Relaxed point defects in CaIn2P2 (R-3m)

Each is one defect in a periodic cell, named by the atoms that it adds and removes. Nearby atoms may have rearranged, and its site needn't be the most stable one. Unless it was free, the lattice is the bulk crystal's, which may come from another functional.

One interstitial In atom (Ca10In21P20, charge -2, atomic moments summing to 0.5 μB), relaxed in r2SCAN:
51
Lattice="4.0533 4.6803 8.7325 10.1331 -3.5102 0 6.0799 5.8504 -8.7325" pbc="T T T"
P 14.154 3.444 -7.107
P 10.065 3.51 -7.011
In 14.183 1.221 -5.826
In 12.138 4.551 -5.817
In 8.08 4.729 -5.804
In 6.119 1.176 -3.015
In 10.163 1.198 -3.02
In 14.218 1.232 -3.025
In 8.131 4.719 -2.996
In 12.166 4.702 -2.988
In 10.116 8.299 -2.959
In 16.342 4.672 -2.895
P 10.193 -1.161 -1.868
P 4.083 2.373 -1.893
P 12.175 2.339 -1.816
P 8.128 2.358 -1.846
P 6.097 5.83 -1.757
P 10.123 5.87 -1.762
P 14.176 5.877 -1.757
P 18.294 5.935 -1.608
Ca 4.15 0.029 -0.103
Ca 8.225 -0.043 -0.119
Ca 12.13 7.066 -0.056
Ca 12.215 0.002 -0.048
Ca 6.041 3.528 -0.001
Ca 10.118 3.534 -0.04
Ca 14.181 3.528 -0.005
Ca 16.168 7.044 0.002
Ca 8.098 7.051 0.021
Ca 0.081 0.062 0.068
P 6.274 1.131 1.509
P 2.195 1.133 1.657
P 10.216 1.234 1.7
P 14.151 1.21 1.731
P 12.14 4.788 1.713
P 8.103 4.726 1.753
P 16.198 4.696 1.794
P 10.118 8.205 1.781
In 8.102 2.359 2.882
In 12.205 2.508 2.902
In 6.009 5.819 2.899
In 10.115 5.882 2.937
In 14.168 5.884 2.921
In 4.377 1.11 3.285
In 8.92 -0.556 3.416
In 12.153 -0.452 3.498
In 8.11 2.325 5.705
In 12.202 2.318 5.724
In 6.123 5.856 5.684
P 6.114 3.548 6.912
P 10.161 3.506 6.859

One interstitial P atom (Ca10In20P21, charge +1), relaxed in r2SCAN:
51
Lattice="4.0533 4.6803 8.7325 10.1331 -3.5102 0 6.0799 5.8504 -8.7325" pbc="T T T"
P 14.162 3.48 -6.971
P 10.12 3.487 -6.939
In 14.17 1.153 -5.771
In 8.058 4.634 -5.798
In 12.148 4.64 -5.778
In 14.152 1.127 -2.975
In 6.029 1.22 -2.972
In 10.148 1.206 -2.975
In 8.049 4.649 -3.014
In 12.179 4.619 -2.99
In 16.102 4.608 -2.981
In 10.47 7.978 -2.918
P 18.219 5.844 -2.039
P 10.144 -1.12 -1.753
P 3.998 2.319 -1.785
P 8.091 2.333 -1.808
P 12.159 2.335 -1.775
P 10.104 5.745 -1.811
P 6.046 5.809 -1.8
P 14.146 5.849 -1.786
Ca 4.021 0.013 0.049
Ca 8.106 0.009 0.036
Ca 12.149 0.007 0
Ca 6.065 3.489 -0.03
Ca 10.119 3.488 0.018
Ca 14.184 3.511 -0.014
Ca 8.083 6.953 -0.037
Ca 12.152 6.981 0.032
Ca 16.166 7.033 -0.018
P 16.22 4.678 1.743
P 10.091 8.164 1.742
P 1.957 1.126 1.766
P 6.051 1.156 1.821
P 10.083 1.15 1.799
P 14.184 1.167 1.753
P 8.089 4.663 1.783
P 12.155 4.689 1.819
In 3.966 2.28 2.863
In 12.094 2.327 2.895
In 6.062 5.848 2.941
In 10.103 -1.192 2.975
In 8.076 2.35 2.984
In 10.097 5.85 2.967
In 14.206 5.832 2.967
P 13.046 0.443 4.708
In 6.01 5.818 5.733
In 8.154 2.337 5.773
In 12.118 2.729 5.765
P 6.152 3.511 7.002
P 10.093 3.577 7.017
Ca 14.155 1.157 8.696

One interstitial P atom (Ca10In20P21, charge +3), relaxed in r2SCAN:
51
Lattice="4.0533 4.6803 8.7325 10.1331 -3.5102 0 6.0799 5.8504 -8.7325" pbc="T T T"
P 10.149 3.455 -6.941
P 14.244 3.493 -6.879
In 12.185 4.66 -5.86
In 14.247 1.154 -5.823
In 8.126 4.652 -5.797
In 14.225 0.692 -3.098
In 11.777 4.889 -3.128
In 16.607 4.952 -3.134
In 10.169 1.189 -2.986
In 8.046 4.66 -3.023
In 6.164 1.076 -2.929
In 10.181 8.191 -2.935
P 14.202 3.483 -2.77
P 10.241 -1.119 -1.755
P 8.152 2.366 -1.751
P 12.41 2.456 -1.79
P 14.199 5.597 -1.838
P 5.884 5.961 -1.819
P 4.122 2.179 -1.681
P 9.97 5.874 -1.694
P 18.381 5.908 -1.664
Ca 4.113 -0.101 0.043
Ca 0.127 -0.003 0.037
Ca 8.157 -0.01 0.004
Ca 12.156 6.943 0.048
Ca 12.267 -0.022 0.059
Ca 6.102 3.486 0.073
Ca 10.168 3.535 0.072
Ca 16.262 6.967 0.056
Ca 8.072 7.051 0.103
Ca 14.208 3.484 0.3
P 2.104 1.138 1.798
P 6.117 1.152 1.796
P 10.21 1.172 1.758
P 8.132 4.667 1.825
P 10.166 8.149 1.802
P 14.236 1.121 1.892
P 12.172 4.667 1.891
P 16.247 4.66 1.884
In 10.212 -1.167 2.863
In 8.159 2.291 2.911
In 4.101 2.289 3.013
In 12.195 2.306 3.025
In 6.129 5.805 3.035
In 10.139 5.835 3.023
In 14.212 5.848 2.992
In 8.178 2.358 5.682
In 12.259 2.384 5.804
In 6.128 5.772 5.805
P 6.162 3.407 6.952
P 10.173 3.418 6.98

One interstitial P atom (Ca10In20P21, charge -1), relaxed in r2SCAN:
51
Lattice="4.0533 4.6803 8.7325 10.1331 -3.5102 0 6.0799 5.8504 -8.7325" pbc="T T T"
Ca 6.101 5.864 -8.699
P 10.141 3.518 -6.889
P 14.201 3.488 -6.932
In 14.066 1.091 -5.868
In 12.189 4.607 -5.697
In 8.134 4.723 -5.609
In 13.768 1.03 -3.149
P 15.757 2.577 -3.059
In 16.16 5.068 -3.134
In 10.071 1.115 -2.977
In 6.077 1.213 -2.956
In 12.241 4.667 -2.916
In 10.137 8.186 -2.944
In 8.246 4.638 -2.82
P 10.136 -1.197 -1.761
P 8.115 2.258 -1.759
P 4.038 2.363 -1.774
P 18.238 5.841 -1.77
P 12.035 2.325 -1.746
P 10.275 5.888 -1.749
P 14.186 5.944 -1.732
P 6.534 5.573 -1.168
Ca 14.363 3.368 -0.326
Ca 4.042 -0.014 0.031
Ca 8.108 -0.024 0.01
Ca 12.16 0.017 0.024
Ca 10.097 3.563 -0.002
Ca 16.212 7.03 0.018
Ca 12.206 7.043 0.071
Ca 6.077 3.31 0.182
Ca 8.283 7.109 0.151
P 10.128 1.261 1.702
P 16.109 4.641 1.655
P 2.033 1.167 1.836
P 14.172 1.161 1.813
P 12.18 4.659 1.768
P 6.086 1.094 1.902
P 8.119 4.684 1.863
P 10.198 8.222 1.912
In 10.134 -1.056 2.877
In 6.053 5.886 2.948
In 8.136 2.337 3.004
In 4.043 2.352 3.007
In 12.154 2.35 2.968
In 10.186 5.813 2.999
In 14.185 5.813 2.957
In 12.165 2.336 5.778
In 8.084 2.392 5.789
In 6.078 5.857 5.76
P 6.064 3.544 6.96
P 10.128 3.531 6.951

One interstitial P atom (Ca10In20P21, charge -3), relaxed in r2SCAN:
51
Lattice="4.0533 4.6803 8.7325 10.1331 -3.5102 0 6.0799 5.8504 -8.7325" pbc="T T T"
Ca 6.152 5.893 -8.603
P 14.074 3.525 -7.062
P 10.106 3.541 -6.892
In 14.154 1.231 -5.868
In 8.114 4.761 -5.767
In 12.182 4.754 -5.817
In 14.216 1.229 -3.062
In 6.102 1.112 -3.015
In 10.121 1.133 -3.015
In 8.113 4.73 -2.993
In 12.149 4.74 -3.01
In 16.372 4.773 -2.815
In 9.998 8.287 -2.798
P 8.108 2.347 -1.864
P 12.151 2.349 -1.873
P 4.061 2.352 -1.915
P 10.158 -1.205 -1.832
P 6.097 5.866 -1.796
P 10.105 5.871 -1.783
P 14.186 5.857 -1.793
P 18.24 5.843 -0.969
Ca 8.149 -0.036 -0.107
Ca 6.085 3.503 -0.071
Ca 10.133 3.506 -0.052
Ca 4.054 0.002 -0.045
Ca 12.188 -0.022 -0.016
Ca 14.179 3.5 -0.037
Ca 12.146 7.089 -0.027
Ca 16.091 7.033 0.088
Ca 8.096 6.954 0.173
P 6.146 1.125 1.554
P 10.145 1.168 1.628
P 14.212 1.151 1.638
P 12.158 4.778 1.592
P 2.092 1.169 1.732
P 8.111 4.625 1.816
P 16.152 4.642 1.855
P 10.166 8.181 1.868
In 8.135 2.22 2.864
In 6.001 5.768 2.926
In 10.184 5.801 2.934
In 14.108 5.832 2.935
In 10.027 -1.175 3.017
In 4.209 2.297 3.013
In 12.164 2.43 2.996
P 12.189 -0.018 4.606
In 8.095 2.29 5.675
In 6.072 5.823 5.702
In 12.154 2.128 5.933
P 6.096 3.516 6.906
P 10.098 3.467 6.893

One interstitial P atom (Ca10In20P21, charge +2, atomic moments summing to 0.5 μB), relaxed in r2SCAN:
51
Lattice="4.0533 4.6803 8.7325 10.1331 -3.5102 0 6.0799 5.8504 -8.7325" pbc="T T T"
P 10.153 3.453 -6.952
P 14.243 3.491 -6.871
In 14.248 1.138 -5.82
In 8.136 4.645 -5.784
In 12.175 4.666 -5.845
In 14.228 0.736 -3.09
In 11.824 4.858 -3.106
In 16.588 4.896 -3.103
In 10.185 1.193 -2.969
In 8.059 4.657 -3.002
In 6.148 1.083 -2.937
In 10.19 8.195 -2.939
P 14.203 3.482 -2.646
P 10.22 -1.135 -1.759
P 8.148 2.343 -1.767
P 12.338 2.428 -1.783
P 14.221 5.67 -1.829
P 5.956 5.936 -1.807
P 4.11 2.193 -1.689
P 10 5.871 -1.709
P 18.385 5.901 -1.678
Ca 4.111 -0.089 0.039
Ca 0.112 0.004 0.036
Ca 8.154 -0.008 0.002
Ca 12.246 -0.015 0.045
Ca 6.105 3.497 0.047
Ca 10.165 3.524 0.048
Ca 12.173 6.955 0.02
Ca 16.257 6.972 0.039
Ca 8.08 7.039 0.079
Ca 14.206 3.489 0.258
P 2.104 1.136 1.795
P 6.122 1.158 1.788
P 10.195 1.172 1.767
P 8.131 4.668 1.815
P 10.176 8.15 1.789
P 14.23 1.125 1.875
P 12.171 4.668 1.871
P 16.242 4.66 1.864
In 10.218 -1.167 2.888
In 8.154 2.308 2.939
In 4.103 2.293 3.005
In 12.189 2.31 3.016
In 6.124 5.811 3.025
In 10.14 5.838 3.012
In 14.206 5.841 2.998
In 8.173 2.312 5.718
In 12.247 2.38 5.8
In 6.12 5.777 5.802
P 6.157 3.429 6.958
P 10.174 3.435 6.976

Ca in place of one In atom (Ca11In19P20, charge +1), relaxed in r2SCAN:
50
Lattice="4.0533 4.6803 8.7325 10.1331 -3.5102 0 6.0799 5.8504 -8.7325" pbc="T T T"
P 10.102 3.524 -6.951
P 14.156 3.542 -6.943
In 14.148 1.189 -5.798
In 8.08 4.699 -5.773
In 12.124 4.695 -5.761
In 6.126 1.147 -3.015
In 10.126 1.267 -3.01
In 14.16 1.256 -3.013
In 8.08 4.696 -2.985
In 12.135 4.714 -2.977
In 16.189 4.682 -2.984
In 10.034 8.164 -3.021
P 4.097 2.381 -1.852
P 10.04 -1.115 -1.849
P 8.085 2.36 -1.8
P 12.145 2.37 -1.801
P 6.053 5.863 -1.808
P 10.102 5.868 -1.801
P 14.167 5.865 -1.809
P 18.207 5.854 -1.795
Ca 8.063 0.04 0.025
Ca 10.118 3.527 0.007
Ca 14.182 3.528 -0.004
Ca 6.083 3.564 0.03
Ca 8.075 7.026 -0.001
Ca 12.136 6.994 0.016
Ca 16.181 7.033 0.001
Ca 4.116 -0.022 0.074
Ca 12.125 0.103 0.072
Ca 20.159 6.975 0.07
P 1.988 1.169 1.731
P 6.061 1.193 1.8
P 10.103 1.174 1.798
P 14.144 1.181 1.78
P 8.122 4.682 1.763
P 12.157 4.691 1.793
P 16.196 4.734 1.756
P 10.116 8.192 1.797
In 12.134 2.349 2.944
In 3.996 2.358 2.92
In 8.094 2.373 2.948
In 10.119 5.844 2.935
In 14.185 5.865 2.937
In 10.113 -1.165 2.96
Ca 6.074 5.888 3.227
In 8.151 2.327 5.729
In 12.087 2.304 5.729
In 6.053 5.862 6.482
P 6.047 3.447 6.876
P 10.12 3.53 6.939

Ca in place of one In atom (Ca11In19P20, charge -1), relaxed in r2SCAN:
50
Lattice="4.0533 4.6803 8.7325 10.1331 -3.5102 0 6.0799 5.8504 -8.7325" pbc="T T T"
Ca 16.186 2.355 -8.686
P 10.11 3.519 -6.906
P 14.164 3.524 -6.896
In 14.131 1.156 -5.771
In 8.074 4.683 -5.745
In 12.132 4.7 -5.747
In 10.114 1.127 -2.967
In 14.167 1.129 -2.964
In 6.021 1.203 -2.97
In 8.092 4.686 -2.962
In 12.147 4.695 -2.968
In 16.197 4.706 -2.959
In 10.157 8.239 -2.955
P 8.088 2.339 -1.817
P 12.142 2.339 -1.821
P 6.053 5.865 -1.815
P 10.121 5.872 -1.807
P 14.16 5.882 -1.8
P 18.23 5.878 -1.798
P 10.038 -1.135 -1.657
P 4.067 2.368 -1.678
Ca 4.028 0.024 0.042
Ca 12.097 -0.012 0.01
Ca 6.077 3.523 0
Ca 10.154 3.488 -0.03
Ca 14.154 3.527 -0.037
Ca 8.102 7.043 -0.04
Ca 12.142 7.006 0.049
Ca 16.192 7.093 -0.031
Ca 8.056 0.035 0.057
P 16.2 4.808 1.635
P 14.064 1.143 1.679
P 8.192 4.644 1.651
P 2.002 1.175 1.841
P 6.056 1.194 1.826
P 10.103 1.185 1.844
P 12.15 4.684 1.814
P 10.109 8.194 1.807
Ca 6.07 5.879 2.928
In 10.109 -1.152 2.993
In 12.16 2.342 2.975
In 4.024 2.402 2.969
In 8.083 2.401 2.977
In 10.089 5.839 2.958
In 14.208 5.832 2.956
In 8.044 2.397 5.786
In 12.155 2.381 5.78
In 6.034 5.863 5.884
P 10.099 3.552 6.932
P 6.055 3.485 7.089

Ca in place of one In atom (Ca11In19P20, charge -3), loosely relaxed in r2SCAN:
50
Lattice="4.0533 4.6803 8.7325 10.1331 -3.5102 0 6.0799 5.8504 -8.7325" pbc="T T T"
Ca 16.16 2.361 -8.66
P 10.102 3.525 -6.893
P 14.188 3.54 -6.828
In 14.125 1.128 -5.755
In 8.062 4.674 -5.746
In 12.123 4.707 -5.744
In 10.068 1.039 -3.004
In 5.986 1.124 -2.969
In 14.164 1.098 -2.952
In 8.094 4.666 -2.972
In 12.137 4.706 -2.975
In 10.111 8.319 -2.952
In 16.234 4.736 -2.927
P 12.105 2.318 -1.883
P 8.087 2.306 -1.845
P 6.059 5.854 -1.836
P 10.104 5.896 -1.848
P 14.164 5.892 -1.803
P 9.948 -1.182 -1.657
P 4.062 2.331 -1.712
P 18.218 5.832 -1.65
Ca 12.04 -0.036 -0.065
Ca 6.127 3.455 -0.068
Ca 14.149 3.498 -0.094
Ca 10.156 3.496 -0.047
Ca 8.108 6.998 0.006
Ca 12.126 7.061 -0.019
Ca 16.184 7.093 0.043
Ca 3.983 0.079 0.134
Ca 8.087 0.055 0.142
P 14.12 1 1.362
P 12.136 4.765 1.597
P 16.195 4.774 1.649
P 8.167 4.642 1.663
P 10.106 8.174 1.828
P 1.986 1.191 1.881
P 6.104 1.223 1.904
P 10.259 1.274 1.898
In 4.035 2.476 2.935
In 14.157 5.744 2.926
Ca 5.909 5.79 2.875
In 10.144 5.764 2.929
In 10.142 -1.048 3.024
In 8.191 2.42 3.021
In 12.645 2.522 3.014
In 11.905 2.328 5.77
In 8.097 2.467 5.844
In 5.975 5.878 5.834
P 6.032 3.525 7.093
P 10.034 3.629 7.188

Ca in place of one P atom (Ca11In20P19, charge +1), relaxed in r2SCAN:
50
Lattice="4.0533 4.6803 8.7325 10.1331 -3.5102 0 6.0799 5.8504 -8.7325" pbc="T T T"
P 10.223 3.518 -7.017
P 14.221 3.599 -6.976
In 14.194 1.258 -5.955
In 8.208 4.738 -5.921
In 12.198 4.654 -5.734
In 12.897 0.764 -3.502
In 9.138 4.141 -3.345
Ca 5.961 4.415 -3.197
In 6.034 1.153 -2.931
In 10.048 1.376 -2.897
In 12.312 4.689 -2.925
In 10.152 8.228 -2.936
In 16.264 4.277 -2.713
P 10.059 -1.025 -1.776
P 4.084 2.553 -1.8
P 10.217 5.876 -1.766
P 14.286 5.869 -1.814
P 18.261 5.858 -1.796
P 12.158 2.442 -1.613
P 7.778 2.641 -1.623
Ca 8.184 7.049 -0.056
Ca 16.271 7.056 -0.067
Ca 10.132 -3.427 -0.027
Ca 4.064 0.079 -0.005
Ca 8.08 0.101 0.033
Ca 14.157 3.575 0.03
Ca 12.261 7.026 -0.044
Ca 12.144 0.088 0.074
Ca 10.101 3.569 0.102
Ca 5.982 3.48 0.354
P 16.254 4.677 1.637
P 2.026 1.239 1.793
P 8.101 4.762 1.842
P 10.185 8.226 1.796
P 6.066 1.174 1.903
P 10.118 1.194 1.876
P 14.171 1.255 1.896
P 12.214 4.751 1.897
In 4.023 2.371 3.035
In 8.111 2.386 3.019
In 12.121 2.398 3.033
In 10.156 5.906 3
In 14.328 5.893 2.967
In 6.087 5.961 3.008
In 10.134 -1.155 3.16
In 8.125 2.377 5.785
In 12.144 2.353 5.798
In 6.032 5.944 5.812
P 6.09 3.592 6.96
P 10.128 3.574 6.965

Ca in place of one P atom (Ca11In20P19, charge +3), loosely relaxed in r2SCAN:
50
Lattice="4.0533 4.6803 8.7325 10.1331 -3.5102 0 6.0799 5.8504 -8.7325" pbc="T T T"
P 14.079 3.434 -6.938
P 10.09 3.451 -6.919
In 8.039 4.465 -5.78
In 14.134 1.137 -5.679
In 12.087 4.615 -5.719
Ca 8.112 7.027 -3.92
In 11.986 4.614 -2.951
In 15.761 4.763 -2.977
In 6.038 1.098 -2.924
In 10.182 1.081 -2.931
In 14.401 1.27 -2.875
In 7.833 4.326 -2.879
In 10.405 8.386 -2.887
P 18.121 5.712 -1.911
P 9.93 5.872 -1.888
P 12.206 2.309 -1.753
P 10.117 -1.239 -1.728
P 8.108 2.187 -1.67
P 4.092 2.399 -1.747
P 13.963 5.885 -1.734
Ca 8.084 -0.101 0.039
Ca 12.153 -0.005 0.035
Ca 10.105 3.491 0.028
Ca 16.147 6.965 -0.009
Ca 4.098 -0.002 0.097
Ca 6.083 3.369 0.103
Ca 14.033 3.559 0.13
Ca 8.094 7.029 0.08
Ca 12.061 7.012 0.073
Ca 20.209 6.989 0.052
P 14.201 1.2 1.781
P 8.055 4.665 1.789
P 16.18 4.657 1.813
P 10.044 8.144 1.802
P 6.1 1.113 1.856
P 10.108 1.16 1.854
P 12.092 4.668 1.859
P 2.015 1.151 2.012
In 9.917 -1.162 2.882
In 8.093 2.349 3.002
In 12.148 2.318 3.01
In 4.213 2.447 2.959
In 10.058 5.81 3.021
In 14.15 5.803 3.015
In 6.072 5.858 3.013
In 12.13 2.31 5.785
In 8.099 2.383 5.787
In 6.112 5.93 5.8
P 10.115 3.458 6.977
P 6.161 3.609 7.093

Ca in place of one P atom (Ca11In20P19, charge +5), relaxed in r2SCAN:
50
Lattice="4.0533 4.6803 8.7325 10.1331 -3.5102 0 6.0799 5.8504 -8.7325" pbc="T T T"
P 10.284 3.422 -6.939
P 14.266 3.466 -6.743
In 13.885 1.015 -5.883
In 8.397 4.569 -5.872
In 12.207 4.686 -5.687
Ca 6.049 5.803 -4.591
In 13.602 0.844 -3.066
In 8.666 4.407 -3.058
In 16.25 5.182 -3.014
In 10.079 1.099 -2.917
In 6.055 1.151 -2.92
In 12.221 4.678 -2.931
In 10.183 8.232 -2.937
P 10.136 -1.169 -1.696
P 12.101 2.347 -1.724
P 4.064 2.359 -1.696
P 8.07 2.358 -1.735
P 14.198 5.846 -1.728
P 18.282 5.832 -1.703
P 10.178 5.897 -1.721
Ca 16.268 7.021 0.003
Ca 0.036 0.029 0.056
Ca 4.089 -0.01 0.053
Ca 8.094 -0.012 0.068
Ca 12.161 0.015 0.093
Ca 13.977 3.539 0.116
Ca 10.076 3.57 0.07
Ca 12.203 7.026 0.073
Ca 6.069 3.377 0.19
Ca 8.273 7.078 0.152
P 16.09 4.557 1.704
P 14.184 1.17 1.82
P 10.121 1.308 1.825
P 8.054 4.72 1.812
P 6.088 1.142 1.886
P 12.102 4.705 1.875
P 2.006 1.146 1.971
P 10.147 8.248 2.035
In 10.165 -0.894 2.878
In 4.079 2.362 3.038
In 8.063 2.401 3.048
In 12.197 2.371 3.048
In 14.146 5.789 3.02
In 6.039 5.801 3.051
In 10.077 5.81 3.063
In 8.109 2.421 5.82
In 12.183 2.39 5.823
In 6.046 5.809 5.837
P 10.149 3.517 7.009
P 6.088 3.517 7.051

Ca in place of one P atom (Ca11In20P19, charge -1, atomic moments summing to 0.9 μB), relaxed in r2SCAN:
50
Lattice="4.0533 4.6803 8.7325 10.1331 -3.5102 0 6.0799 5.8504 -8.7325" pbc="T T T"
Ca 6.108 5.855 -8.71
P 10.304 3.429 -7.037
P 14.266 3.473 -6.839
In 12.252 4.653 -5.721
In 13.799 0.965 -5.572
In 8.576 4.467 -5.538
Ca 6.129 5.875 -5.003
In 6.079 1.171 -2.919
In 10.148 1.169 -2.947
In 12.134 4.69 -2.919
In 10.12 8.186 -2.95
In 14.548 1.339 -2.637
In 16.096 4.351 -2.622
In 7.74 4.741 -2.614
P 10.146 -1.176 -1.798
P 12.155 2.333 -1.77
P 18.252 5.844 -1.766
P 10.097 5.877 -1.765
P 8.124 2.235 -1.733
P 4.054 2.318 -1.721
P 14.121 5.915 -1.723
Ca 10.108 3.586 -0.071
Ca 4.05 -0.011 0.035
Ca 8.129 -0.043 0.041
Ca 12.162 -0.014 0.01
Ca 14.059 3.525 -0.009
Ca 16.281 6.983 -0.045
Ca 8.158 7.066 0.047
Ca 12.131 7.064 0.043
Ca 6.087 3.431 0.062
P 10.132 1.355 1.685
P 16.095 4.58 1.679
P 14.165 1.149 1.799
P 6.099 1.156 1.841
P 8.085 4.71 1.789
P 12.119 4.718 1.825
P 2.012 1.131 1.879
P 10.138 8.255 1.911
In 4.029 2.313 2.995
In 8.099 2.403 3.002
In 12.167 2.386 2.987
In 6.041 5.811 2.978
In 14.174 5.822 2.973
In 10.096 5.898 3.021
In 10.16 -0.668 3.174
In 8.113 2.336 5.805
In 12.16 2.304 5.788
In 6.108 5.876 5.782
P 6.076 3.53 6.927
P 10.146 3.499 6.955

Ca in place of one P atom (Ca11In20P19, charge -3), relaxed in r2SCAN:
50
Lattice="4.0533 4.6803 8.7325 10.1331 -3.5102 0 6.0799 5.8504 -8.7325" pbc="T T T"
P 10.341 3.411 -7.073
P 14.275 3.484 -6.881
In 12.267 4.634 -5.738
In 13.709 0.939 -5.5
In 8.636 4.459 -5.463
Ca 6.104 5.822 -5.097
In 10.101 1.213 -2.954
In 6.053 1.205 -2.914
In 12.158 4.689 -2.923
In 10.129 8.17 -2.939
In 14.644 1.424 -2.523
In 16.226 4.139 -2.523
In 7.615 4.984 -2.471
P 10.147 -1.157 -1.822
P 12.087 2.347 -1.771
P 14.187 5.867 -1.757
P 18.313 5.879 -1.753
P 4.025 2.287 -1.695
P 8.079 2.269 -1.748
P 10.169 5.891 -1.737
Ca 10.074 3.606 -0.113
Ca 16.297 6.943 -0.074
Ca 0.038 0.005 0.021
Ca 4.042 -0.026 0.031
Ca 8.122 -0.023 0.021
Ca 12.148 -0.009 -0.008
Ca 14.032 3.499 -0.039
Ca 12.169 7.061 0.026
Ca 6.068 3.452 0.053
Ca 8.185 7.083 0.078
P 10.121 1.37 1.645
P 16.054 4.55 1.625
P 14.14 1.133 1.818
P 6.093 1.156 1.84
P 8.075 4.702 1.809
P 12.105 4.719 1.822
P 2.01 1.133 1.852
P 10.161 8.237 1.88
In 4.004 2.291 3
In 8.107 2.392 2.997
In 12.139 2.387 2.977
In 6.023 5.824 2.965
In 14.179 5.82 2.953
In 10.09 5.914 3.021
In 10.151 -0.664 3.214
In 8.13 2.293 5.803
In 12.168 2.307 5.785
In 6.116 5.88 5.777
P 6.096 3.523 6.903
P 10.147 3.498 6.942

Ca in place of one P atom (Ca11In20P19, charge +2, atomic moments summing to 0.5 μB), relaxed in r2SCAN:
50
Lattice="4.0533 4.6803 8.7325 10.1331 -3.5102 0 6.0799 5.8504 -8.7325" pbc="T T T"
Ca 16.171 2.317 -8.668
P 10.098 3.451 -6.935
P 14.094 3.453 -6.941
In 14.163 1.16 -5.671
In 8.064 4.451 -5.734
In 12.093 4.613 -5.717
Ca 8.062 7.002 -3.893
In 6.043 1.094 -2.932
In 10.19 1.077 -2.941
In 14.493 1.344 -2.861
In 11.987 4.634 -2.941
In 15.669 4.552 -2.871
In 10.379 8.38 -2.878
In 7.691 4.324 -2.818
P 18.117 5.716 -1.903
P 9.924 5.872 -1.898
P 12.214 2.307 -1.767
P 4.1 2.41 -1.757
P 10.126 -1.242 -1.74
P 8.13 2.142 -1.7
P 13.95 5.93 -1.723
Ca 8.097 -0.099 0.038
Ca 12.159 -0.005 0.03
Ca 10.102 3.49 -0.005
Ca 16.154 6.974 -0.019
Ca 4.088 -0.003 0.098
Ca 6.097 3.356 0.087
Ca 14.047 3.579 0.1
Ca 8.096 7.04 0.059
Ca 12.054 7.021 0.067
P 10.113 1.174 1.821
P 14.208 1.202 1.772
P 8.058 4.666 1.77
P 12.095 4.67 1.846
P 16.2 4.667 1.818
P 10.055 8.149 1.799
P 6.099 1.116 1.856
P 2.009 1.155 2.013
In 9.913 -1.114 2.957
In 12.146 2.321 3.003
In 4.188 2.437 2.965
In 8.102 2.351 2.996
In 10.058 5.815 3.011
In 14.157 5.806 3.004
In 6.078 5.858 3.002
In 12.135 2.287 5.783
In 8.1 2.376 5.785
In 6.122 5.935 5.793
P 10.118 3.461 6.97
P 6.159 3.619 7.066

Ca in place of one P atom (Ca11In20P19, charge +4, atomic moments summing to 0.4 μB), relaxed in r2SCAN:
50
Lattice="4.0533 4.6803 8.7325 10.1331 -3.5102 0 6.0799 5.8504 -8.7325" pbc="T T T"
Ca 6.12 5.873 -8.672
P 10.294 3.428 -6.954
P 14.269 3.467 -6.741
In 13.871 1.001 -5.827
In 8.425 4.538 -5.819
In 12.215 4.689 -5.687
Ca 6.069 5.811 -4.65
In 13.813 0.971 -2.963
In 8.487 4.496 -2.965
In 10.089 1.107 -2.922
In 6.059 1.151 -2.917
In 12.194 4.682 -2.923
In 16.235 4.977 -2.917
In 10.182 8.236 -2.934
P 10.129 -1.177 -1.713
P 4.045 2.336 -1.71
P 8.081 2.337 -1.721
P 12.095 2.342 -1.732
P 18.282 5.846 -1.712
P 10.173 5.906 -1.721
P 14.183 5.862 -1.732
Ca 16.27 7.016 -0.006
Ca 4.084 -0.007 0.057
Ca 8.094 -0.024 0.063
Ca 12.147 -0.001 0.078
Ca 6.067 3.397 0.134
Ca 14.007 3.53 0.065
Ca 10.09 3.573 0.057
Ca 12.197 7.035 0.069
Ca 8.245 7.079 0.116
P 16.088 4.565 1.709
P 14.177 1.165 1.8
P 10.118 1.31 1.806
P 8.06 4.723 1.798
P 6.088 1.151 1.871
P 12.115 4.705 1.855
P 1.998 1.139 1.991
P 10.146 8.247 2.022
In 10.156 -0.855 2.948
In 4.078 2.36 3.032
In 8.064 2.408 3.035
In 12.194 2.374 3.031
In 6.035 5.795 3.035
In 14.15 5.797 3.016
In 10.086 5.818 3.052
In 8.111 2.4 5.815
In 12.17 2.37 5.811
In 6.047 5.819 5.825
P 6.091 3.52 7.043
P 10.146 3.51 6.998

Ca in place of one P atom (Ca11In20P19, charge -2, atomic moments summing to 0.4 μB), relaxed in r2SCAN:
50
Lattice="4.0533 4.6803 8.7325 10.1331 -3.5102 0 6.0799 5.8504 -8.7325" pbc="T T T"
P 10.314 3.426 -7.037
P 14.265 3.477 -6.857
In 12.261 4.652 -5.727
In 13.734 0.934 -5.555
In 8.584 4.462 -5.499
Ca 6.082 5.817 -4.985
In 6.055 1.197 -2.918
In 10.11 1.2 -2.949
In 12.169 4.688 -2.914
In 10.137 8.179 -2.936
In 14.515 1.353 -2.6
In 16.226 4.26 -2.585
In 7.741 4.911 -2.554
P 10.149 -1.155 -1.806
P 12.082 2.343 -1.754
P 14.184 5.893 -1.751
P 4.017 2.28 -1.696
P 8.09 2.268 -1.744
P 10.181 5.884 -1.731
P 18.309 5.892 -1.747
Ca 14.05 3.51 -0.064
Ca 10.086 3.582 -0.076
Ca 16.289 6.973 -0.064
Ca 0.037 0.011 0.031
Ca 4.04 -0.024 0.041
Ca 8.119 -0.028 0.027
Ca 12.147 -0.018 0.008
Ca 6.069 3.447 0.019
Ca 8.19 7.083 0.039
Ca 12.169 7.061 0.032
P 16.07 4.556 1.626
P 10.126 1.335 1.697
P 14.155 1.142 1.795
P 6.091 1.165 1.836
P 8.076 4.709 1.783
P 12.116 4.71 1.817
P 2.004 1.122 1.889
P 10.151 8.248 1.893
In 4.014 2.308 3.001
In 8.095 2.402 2.999
In 12.161 2.382 2.983
In 6.031 5.816 2.966
In 14.178 5.811 2.963
In 10.094 5.904 3.014
In 10.143 -0.709 3.192
In 8.125 2.322 5.805
In 12.175 2.32 5.787
In 6.101 5.873 5.78
P 6.091 3.525 6.92
P 10.15 3.507 6.945
